Relaxed surfaces of SnIrO4 (Cmmm)

Miller indices refer to the conventional cell with roughly a = 6.6 Å, b = 6.5 Å, c = 3.2 Å. A slab's termination, or an adsorbate's site, needn't be the most stable one. Unless it was free, the lattice is the bulk crystal's, which may come from another functional.

A (010) slab (8 Ir, 32 O and 8 Sn atoms), relaxed in r2SCAN:
48
Lattice="3.1962 0 0 0 13.1231 0 0 0 26.5821" pbc="T T F"
O 0 0 7.094
O 0 6.561 7.094
O 1.598 2.017 8.202
O 1.598 4.53 8.194
Ir 1.598 6.554 8.227
O 1.598 8.578 8.202
O 1.598 11.092 8.194
Ir 1.598 13.115 8.227
Sn 0 3.274 8.511
Sn 0 9.835 8.511
O 0 6.548 9.497
O 0 13.11 9.497
O 0 3.273 10.496
O 0 9.835 10.496
O 1.598 1.28 11.628
O 1.598 5.26 11.633
Sn 0 6.55 11.569
O 1.598 7.841 11.628
O 1.598 11.821 11.633
Sn 0 13.112 11.569
Ir 1.598 3.27 11.722
Ir 1.598 9.832 11.722
O 0 3.266 12.92
O 0 9.828 12.92
O 0 6.552 13.662
O 0 13.113 13.662
O 1.598 4.559 14.949
Ir 1.598 6.548 14.86
O 1.598 11.12 14.949
Ir 1.598 13.11 14.86
O 1.598 1.977 14.954
Sn 0 3.268 15.013
O 1.598 8.538 14.954
Sn 0 9.829 15.013
O 0 6.545 16.086
O 0 13.107 16.086
O 0 3.27 17.085
O 0 9.831 17.085
Sn 0 6.544 18.071
Sn 0 13.106 18.071
O 1.598 1.24 18.38
Ir 1.598 3.264 18.355
O 1.598 5.288 18.388
O 1.598 7.802 18.38
Ir 1.598 9.826 18.355
O 1.598 11.849 18.388
O 0 3.257 19.488
O 0 9.819 19.488

A (131) slab (12 Ir, 48 O and 12 Sn atoms), relaxed in r2SCAN:
72
Lattice="7.8973 0 0 -2.7205 10.0169 0 0 0 24.0785" pbc="T T F"
O 2.262 2.404 6.034
O 4.85 7.413 6.034
Ir 2.641 1.805 7.562
Sn 0.024 4.447 7.589
Ir 5.23 6.814 7.562
Sn 2.613 9.455 7.589
O 0.802 0.957 7.661
O 3.39 5.966 7.661
O 4.388 2.333 7.966
O -0.92 7.341 7.967
O 3.348 0.011 8.156
O 5.936 5.019 8.156
O -0.7 2.871 8.918
O 1.888 7.879 8.918
O 6.199 0.272 9.337
O 0.89 5.281 9.336
Ir 0.109 1.123 9.413
Sn 5.297 3.543 9.386
Ir 2.698 6.132 9.413
Sn -0.012 8.551 9.386
O 1.937 1.886 9.53
O 4.525 6.894 9.53
O 3.473 4.365 9.943
O -1.836 9.373 9.943
O 4.599 2.139 10.731
O -0.71 7.147 10.731
O 6.171 4.546 11.057
O 0.862 9.554 11.057
Ir 5.388 0.395 11.18
Sn 2.735 2.898 11.167
Ir 0.08 5.404 11.18
Sn 5.323 7.907 11.167
O 7.189 1.266 11.286
O 1.88 6.275 11.286
O 0.887 3.663 11.665
O 3.475 8.672 11.665
O 1.975 1.435 12.413
O 4.563 6.444 12.413
O 3.57 3.832 12.792
O -1.739 8.841 12.792
Sn 0.127 2.2 12.911
Ir 5.371 4.703 12.899
Sn 2.716 7.209 12.911
Ir 0.062 9.712 12.899
O 4.588 0.553 13.022
O -0.72 5.561 13.022
O 6.16 2.96 13.347
O 0.851 7.968 13.347
O 7.286 0.734 14.136
O 1.978 5.742 14.136
O 0.926 3.213 14.548
O 3.514 8.221 14.548
Sn 5.462 1.556 14.692
Ir 2.753 3.975 14.665
O 4.56 4.826 14.742
Sn 0.153 6.564 14.692
Ir 5.341 8.984 14.665
O -0.749 9.835 14.742
O 3.562 2.228 15.16
O -1.746 7.236 15.161
O 4.823 0.079 15.922
O -0.485 5.088 15.922
O 6.371 2.766 16.112
O 1.062 7.774 16.112
O 2.06 4.141 16.418
O 4.649 9.15 16.418
Sn 2.838 0.652 16.489
Ir 0.221 3.293 16.517
Sn 5.426 5.66 16.489
Ir 2.809 8.302 16.517
O 0.6 2.694 18.044
O 3.188 7.703 18.045

A (310) slab (12 Ir, 48 O and 12 Sn atoms), relaxed in r2SCAN:
72
Lattice="6.3923 0 0 0 10.3838 0 0 0 26.7648" pbc="T T F"
Sn 0 0.126 7.153
O 3.196 8.318 7.663
O 0 8.447 7.716
O 1.592 3.759 7.982
O 4.801 3.759 7.982
Ir 1.625 7.346 8.248
Ir 4.767 7.346 8.248
O 1.556 0.395 8.546
O 4.836 0.395 8.546
O 0 6.197 8.59
O 3.196 6.185 8.633
Sn 3.196 4.111 9.087
Sn 0 4.161 9.096
O 3.196 2.178 9.95
O 0 2.193 9.954
O 1.596 7.969 10.08
O 4.796 7.969 10.08
Ir 1.596 1.022 10.258
Ir 4.796 1.022 10.258
O 1.603 4.563 10.464
O 4.789 4.563 10.464
O 3.196 10.279 10.734
O 0 10.292 10.77
Sn 0 8.314 11.359
Sn 3.196 8.316 11.356
O 0 6.334 11.918
O 3.196 6.338 11.922
O 1.606 1.664 12.157
O 4.786 1.664 12.157
Ir 1.599 5.18 12.291
Ir 4.794 5.18 12.291
O 1.599 8.689 12.562
O 4.793 8.689 12.562
O 0 4.048 12.717
O 3.196 4.05 12.721
Sn 0 2.079 13.373
Sn 3.196 2.085 13.391
O 0 0.114 14.043
O 3.196 0.116 14.047
O 1.597 5.86 14.202
O 4.795 5.86 14.202
Ir 1.598 9.368 14.473
Ir 4.795 9.368 14.473
O 1.59 2.5 14.607
O 4.802 2.5 14.607
O 0 8.21 14.842
O 3.196 8.214 14.846
Sn 0 6.232 15.408
Sn 3.196 6.234 15.405
O 0 4.269 16.03
O 3.196 4.256 15.994
O 1.593 9.985 16.3
O 4.799 9.985 16.3
Ir 1.6 3.142 16.506
Ir 4.792 3.142 16.506
O 1.6 6.579 16.683
O 4.792 6.579 16.683
O 0 1.986 16.814
O 3.196 1.971 16.811
Sn 3.196 0.003 17.667
Sn 0 0.053 17.676
O 0 8.362 18.13
O 1.64 3.77 18.218
O 4.753 3.77 18.218
O 3.196 8.35 18.173
Ir 1.571 7.202 18.516
Ir 4.821 7.202 18.516
O 1.604 0.405 18.782
O 4.788 0.405 18.782
O 3.196 6.101 19.049
O 0 6.23 19.102
Sn 3.196 4.038 19.611

A (150) slab (8 Ir, 32 O and 8 Sn atoms), relaxed in r2SCAN with the first 21 atoms held:
48
Lattice="3.1962 0 0 0 16.7243 0 0 0 25.703" pbc="T T F"
O 0 8.588 10.816
Ir 1.598 1.919 10.92
O 0 11.973 11.023
O 1.598 16.691 11.31
Sn 0 15.426 11.564
O 1.598 14.161 11.817
O 0 2.154 12.104
Ir 1.598 12.209 12.208
O 0 5.539 12.311
O 1.598 10.257 12.598
Sn 0 8.992 12.852
O 1.598 7.727 13.105
O 0 12.445 13.392
Ir 1.598 5.775 13.495
O 0 15.83 13.599
O 1.598 3.823 13.886
Sn 0 2.558 14.139
O 1.598 1.293 14.393
O 0 6.011 14.68
Ir 1.598 16.065 14.783
O 0 9.396 14.887
O 0 15.125 7.249
Ir 1.598 14.846 8.311
O 0 8.237 8.432
O 1.598 12.854 8.368
O 1.598 10.392 9.091
Sn 0 11.679 9.063
Ir 1.598 8.397 9.55
O 0 14.754 9.584
O 0 1.701 9.794
O 1.598 6.381 9.833
O 1.598 3.895 10.383
Sn 0 5.186 10.362
Sn 0 12.83 15.335
O 1.598 14.119 15.319
O 1.598 11.65 15.835
O 0 16.281 15.974
Ir 1.598 9.652 16.143
O 0 3.029 16.189
Sn 0 6.403 16.621
O 1.598 7.694 16.614
O 1.598 5.245 17.158
O 0 9.872 17.252
Ir 1.598 3.221 17.445
O 1.598 1.284 17.834
Sn 0 16.64 17.97
O 0 3.461 18.546
O 1.598 15.565 18.521

A (100) slab (8 Ir, 32 O and 8 Sn atoms), relaxed in r2SCAN:
48
Lattice="3.1962 0 0 0 13.1295 0 0 0 26.7429" pbc="T T F"
O 1.598 3.286 7.137
O 1.598 9.851 7.137
Sn 0 3.287 8.294
Sn 0 9.852 8.294
Ir 1.598 0.004 8.545
O 0 1.189 8.466
O 0 5.388 8.458
Ir 1.598 6.569 8.545
O 0 7.754 8.466
O 0 11.953 8.458
O 1.598 3.294 9.756
O 1.598 9.859 9.756
O 1.598 0.009 10.466
O 1.598 6.574 10.466
O 0 2.073 11.715
Ir 1.598 3.29 11.674
O 0 4.51 11.717
O 0 8.638 11.715
Ir 1.598 9.855 11.674
O 0 11.075 11.717
Sn 0 0.008 11.784
Sn 0 6.573 11.784
O 1.598 0.013 13.043
O 1.598 6.577 13.043
O 1.598 3.294 13.7
O 1.598 9.859 13.7
O 0 1.234 15.028
Sn 0 3.299 14.959
O 0 5.361 15.026
O 0 7.798 15.028
Sn 0 9.863 14.959
O 0 11.926 15.026
Ir 1.598 0.017 15.069
Ir 1.598 6.581 15.069
O 1.598 3.297 16.277
O 1.598 9.862 16.277
O 1.598 0.013 16.987
O 1.598 6.577 16.987
Ir 1.598 3.302 18.197
Ir 1.598 9.867 18.197
O 0 2.117 18.277
O 0 4.483 18.285
O 0 8.682 18.277
O 0 11.047 18.285
Sn 0 0.019 18.449
Sn 0 6.584 18.449
O 1.598 0.02 19.606
O 1.598 6.585 19.606

A (021) slab (10 Ir, 40 O and 10 Sn atoms, net moment 4.5 μB), relaxed in r2SCAN:
60
Lattice="5.6322 0 0 -2.0009 10.6748 0 0 0 25.7695" pbc="T T F"
Sn -1.9 10.665 7.126
O 4.426 3.018 8.014
O 0.406 8.499 8.045
O 0.034 5.759 8.226
O 3.953 0.397 8.263
O 1.743 3.518 8.306
O 3.433 8.929 8.297
Ir -0.99 7.287 8.439
Ir 2.886 2.078 8.453
O 1.239 0.841 8.65
O 3.005 6.278 8.664
Sn 0.035 4.042 9.307
Sn 1.741 9.333 9.357
O 2.643 1.778 10.339
O -1.259 7.213 10.351
O 3.985 4.446 10.548
Ir 0.975 0.692 10.601
O -0.117 2.352 10.585
Ir 2.795 6.054 10.575
O 1.642 7.67 10.62
O 0.132 9.762 10.621
O 1.201 4.905 10.856
O 2.968 10.237 10.893
Sn 3.874 2.785 11.738
Sn 0.016 8.088 11.787
O 0.795 0.568 12.568
O 2.601 5.883 12.596
O 3.683 1.071 12.88
O 2.17 3.149 12.857
Ir 1.005 4.764 12.885
O -0.16 6.379 12.913
O 3.959 8.457 12.89
Ir 2.821 10.101 12.885
O -0.591 3.644 13.174
O 1.215 8.96 13.202
Sn 1.995 1.44 13.982
Sn 3.768 6.743 14.032
O 0.809 4.622 14.914
O 2.673 9.965 14.876
O 0.369 1.858 15.15
O -0.122 10.44 15.149
Ir 4.848 3.473 15.194
O 3.657 5.081 15.221
O 2.127 7.176 15.185
Ir 1.035 8.836 15.168
O 3.27 2.315 15.419
O -0.632 7.749 15.43
Sn 0.269 0.195 16.413
Sn 1.975 5.486 16.463
O 4.637 3.249 17.105
O 0.772 8.686 17.12
Ir 3 2.241 17.33
Ir -0.875 7.449 17.317
O 4.209 0.599 17.473
O 1.977 3.769 17.543
O 0.268 6.01 17.464
O 3.689 9.131 17.507
O 1.605 1.028 17.725
O 3.216 6.51 17.756
Sn 1.909 9.537 18.643

A (130) slab (6 Ir, 24 O and 6 Sn atoms, net moment 0.6 μB), relaxed in r2SCAN with the first 16 atoms held:
36
Lattice="3.1962 0 0 0 10.3798 0 0 0 27.2849" pbc="T T F"
O 1.598 2.915 11.31
O 0 7.635 11.61
Sn 0 4.14 11.717
O 0 0.644 11.825
O 1.598 5.364 12.125
Ir 1.598 7.252 12.755
O 1.598 9.14 13.385
O 0 3.48 13.685
Sn 0 10.365 13.792
O 0 6.869 13.9
O 1.598 1.209 14.2
Ir 1.598 3.097 14.83
O 1.598 4.985 15.46
O 0 9.705 15.76
Sn 0 6.21 15.867
O 0 2.714 15.975
O 1.598 1.006 6.911
O 0 5.595 7.463
Sn 0 2.005 7.588
O 1.598 3.346 7.889
Ir 1.598 5.217 8.521
O 1.598 7.188 9.066
O 0 1.409 9.527
O 0 4.863 9.745
Sn 0 8.273 9.729
O 1.598 9.556 9.912
Ir 1.598 1.039 10.679
O 1.598 7.416 16.342
Ir 1.598 9.32 16.968
O 1.598 0.864 17.709
O 0 5.246 17.735
Sn 0 2.143 17.872
O 0 8.982 18.054
O 1.598 3.219 18.712
Ir 1.598 5.193 19.01
O 0 5.354 20.095

A (132) slab (10 Ir, 40 O and 10 Sn atoms, net moment 0.1 μB), relaxed in r2SCAN with the first 21 atoms held:
60
Lattice="5.6322 0 0 1.8175 9.6534 0 0 0 26.7979" pbc="T T F"
O 6.433 6.317 11.09
O 3.666 6.842 11.273
Ir 4.824 5.269 11.657
O 5.982 3.696 12.041
O 3.214 4.221 12.224
Sn 2.008 7.503 12.29
O 4.618 1.132 12.356
O 1.85 1.657 12.539
Ir 3.008 0.084 12.923
O 5.983 8.165 13.307
O 3.216 8.689 13.49
Sn 5.825 2.318 13.556
O 4.62 5.6 13.622
O 1.852 6.125 13.805
Ir 3.01 4.552 14.189
O 4.168 2.98 14.574
O 1.4 3.504 14.757
Sn 5.827 6.786 14.822
O 2.804 0.415 14.888
O 5.668 0.94 15.071
Ir 3.012 9.021 15.455
Sn 5.705 8.978 7.159
O 2.566 2.521 7.332
O 5.444 2.966 7.401
O 6.374 5.459 7.356
Ir 1.029 1.639 7.967
O 3.964 9.627 8.229
O 5.045 0.471 8.467
Sn 3.864 3.597 8.486
O 2.53 7.005 8.611
O 5.469 7.563 8.728
Ir 6.616 5.965 9.033
O 2.185 4.4 9.473
O 5.003 4.913 9.659
Sn 3.776 8.182 9.691
O 0.772 1.838 9.88
O 3.652 2.33 10.056
Ir 4.81 0.762 10.421
O 2.181 8.903 10.803
Sn 2.017 3.068 11.041
O 5.019 9.375 10.971
O 4.147 7.444 15.823
O 7.005 8.045 15.982
Sn 3.999 1.592 16.108
O 2.829 4.895 16.158
O 5.672 5.425 16.371
Ir 1.238 3.831 16.727
O 2.362 2.252 17.129
O 5.268 2.792 17.302
Sn 3.978 6.127 17.435
O 2.786 9.327 17.402
O 3.884 0.226 17.643
Ir 6.773 8.184 17.89
O 2.286 6.807 18.351
O 5.213 7.373 18.51
Sn 2.144 0.797 18.705
O 1.095 4.136 18.653
O 3.857 4.669 18.868
Ir 5.108 3.372 19.194
O 4.941 2.485 20.625

A (311) slab (12 Ir, 48 O and 12 Sn atoms, net moment 3.1 μB), relaxed in r2SCAN with the first 32 atoms held:
72
Lattice="7.8973 0 0 2.7259 10.0197 0 0 0 24.7593" pbc="T T F"
O 0.895 2.33 10.483
O 6.206 7.34 10.483
Sn 2.723 1.408 10.64
Ir 5.379 3.913 10.64
Sn 8.035 6.417 10.64
Ir 2.793 8.922 10.64
O 4.552 0.485 10.796
O 1.966 5.495 10.796
O 3.584 3.214 11.189
O 8.896 8.224 11.189
O 7.173 0.305 11.83
O 4.587 5.315 11.83
O 6.205 3.034 12.223
O 3.619 8.044 12.223
Sn 8.033 2.111 12.38
Ir 2.792 4.616 12.38
Sn 5.448 7.121 12.38
Ir 8.104 9.626 12.38
O 1.965 1.189 12.536
O 7.276 6.199 12.536
O 8.894 3.918 12.929
O 6.309 8.927 12.929
O 4.585 1.009 13.57
O 2 6.019 13.57
O 3.618 3.738 13.963
O 8.929 8.747 13.963
Ir 2.791 0.31 14.12
Sn 5.446 2.815 14.12
Ir 8.102 5.32 14.12
Sn 2.861 7.825 14.12
O 7.275 1.893 14.276
O 4.689 6.903 14.276
O 8.3 1.922 7.37
O 4.953 9.612 7.4
O 7.14 4.223 7.491
Sn 9.076 8.152 7.455
Ir 2.063 1.371 7.714
O 5.764 6.993 7.658
O 1.91 3.777 8.295
O 7.347 9.01 8.331
O 3.667 1.674 8.691
O 8.946 6.551 8.73
Ir 7.92 3.323 8.787
Ir 5.43 8.281 8.824
O 9.868 9.628 8.926
Sn 2.829 5.476 9.016
Sn 5.454 0.693 9.067
O 4.663 4.699 9.054
O 3.596 7.513 9.304
O 6.219 2.491 9.46
O 7.236 4.596 10.183
O 4.628 9.607 10.176
O 6.223 4.692 14.504
O 3.704 9.649 14.613
O 1.947 1.73 15.292
O 7.288 6.716 15.351
Sn 2.651 3.643 15.744
O 8.771 4.48 15.698
Sn 8.225 8.632 15.8
O 6.35 9.476 15.754
Ir 8.087 0.985 15.882
Ir 5.449 5.949 15.875
O 9.966 7.734 16.02
O 3.667 5.304 16.138
O 6.175 0.548 16.364
O 7.483 2.486 16.803
Ir 5.656 2.782 16.878
O 3.841 2.504 17.038
O 5.198 7.292 17.1
O 5.877 4.571 17.215
O 0.877 0.05 17.325
Sn 5.476 9.305 17.688
